Relaxed crystal structures

Be2PoTe (P-4m2), relaxed in HSE06:
{"group": "P-4m2", "cell": {"a": 4.053, "c": 5.738}, "sites": [["Be", "2g", 0, 0.5, 0.241], ["Te", "1a", 0, 0, 0], ["Po", "1c", 0.5, 0.5, 0.5]]}

BeTe (P42/mnm), relaxed in HSE06:
{"group": "P4_2/mnm", "cell": {"a": 6.848, "c": 4}, "sites": [["Be", "4g", 0.33, 0.67, 0], ["Te", "4f", 0.3105, 0.3105, 0]]}

Be3Po2Te (Cmc21), relaxed in HSE06:
{"group": "Cmc2_1", "cell": {"a": 12.194, "b": 7.04, "c": 6.704}, "sites": [["Be", "4a", 0, 0.3419, 0.004], ["Be", "8b", 0.3378, 0.3287, 0.9922], ["Te", "4a", 0, 0.336, 0.3704], ["Po", "8b", 0.3345, 0.3324, 0.3697]]}

MgTe (P63/mmc), relaxed in HSE06:
{"group": "P6_3/mmc", "cell": {"a": 4.202, "c": 6.832}, "sites": [["Mg", "2a", 0, 0, 0], ["Te", "2c", "1/3", "2/3", 0.25]]}

Cu2ZnSiTe4 (Pmn21), relaxed in HSE06:
{"group": "Pmn2_1", "cell": {"a": 8.441, "b": 7.326, "c": 6.972}, "sites": [["Cu", "4b", 0.2519, 0.3262, 0], ["Zn", "2a", 0, 0.8467, -0.0069], ["Si", "2a", 0, 0.1679, 0.4935], ["Te", "4b", 0.2416, 0.3383, 0.371], ["Te", "2a", 0, 0.8425, 0.3765], ["Te", "2a", 0, 0.1828, 0.8575]]}

Cu2BeSiTe4 (Pmn21), relaxed in HSE06:
{"group": "Pmn2_1", "cell": {"a": 8.155, "b": 7.244, "c": 6.829}, "sites": [["Cu", "4b", 0.2509, 0.3278, 0], ["Be", "2a", 0, 0.845, 0.9904], ["Si", "2a", 0, 0.1587, 0.4929], ["Te", "4b", 0.255, 0.3317, 0.3768], ["Te", "2a", 0, 0.8384, 0.351], ["Te", "2a", 0, 0.1569, 0.8649]]}

BeTe (P63mc), relaxed in HSE06:
{"group": "P6_3mc", "cell": {"a": 3.976, "c": 13.025}, "sites": [["Be", "2a", 0, 0, 0], ["Be", "2b", "1/3", "2/3", 0.2493], ["Te", "2a", 0, 0, 0.1867], ["Te", "2b", "1/3", "2/3", 0.4373]]}

BeTe (P63mc), relaxed in HSE06:
{"group": "P6_3mc", "cell": {"a": 3.98, "c": 19.523}, "sites": [["Be", "2a", 0, 0, 0], ["Be", "2b", "1/3", "2/3", 0.1673], ["Be", "2b", "1/3", "2/3", 0.8335], ["Te", "2a", 0, 0, 0.1255], ["Te", "2b", "1/3", "2/3", 0.292], ["Te", "2b", "1/3", "2/3", 0.9583]]}
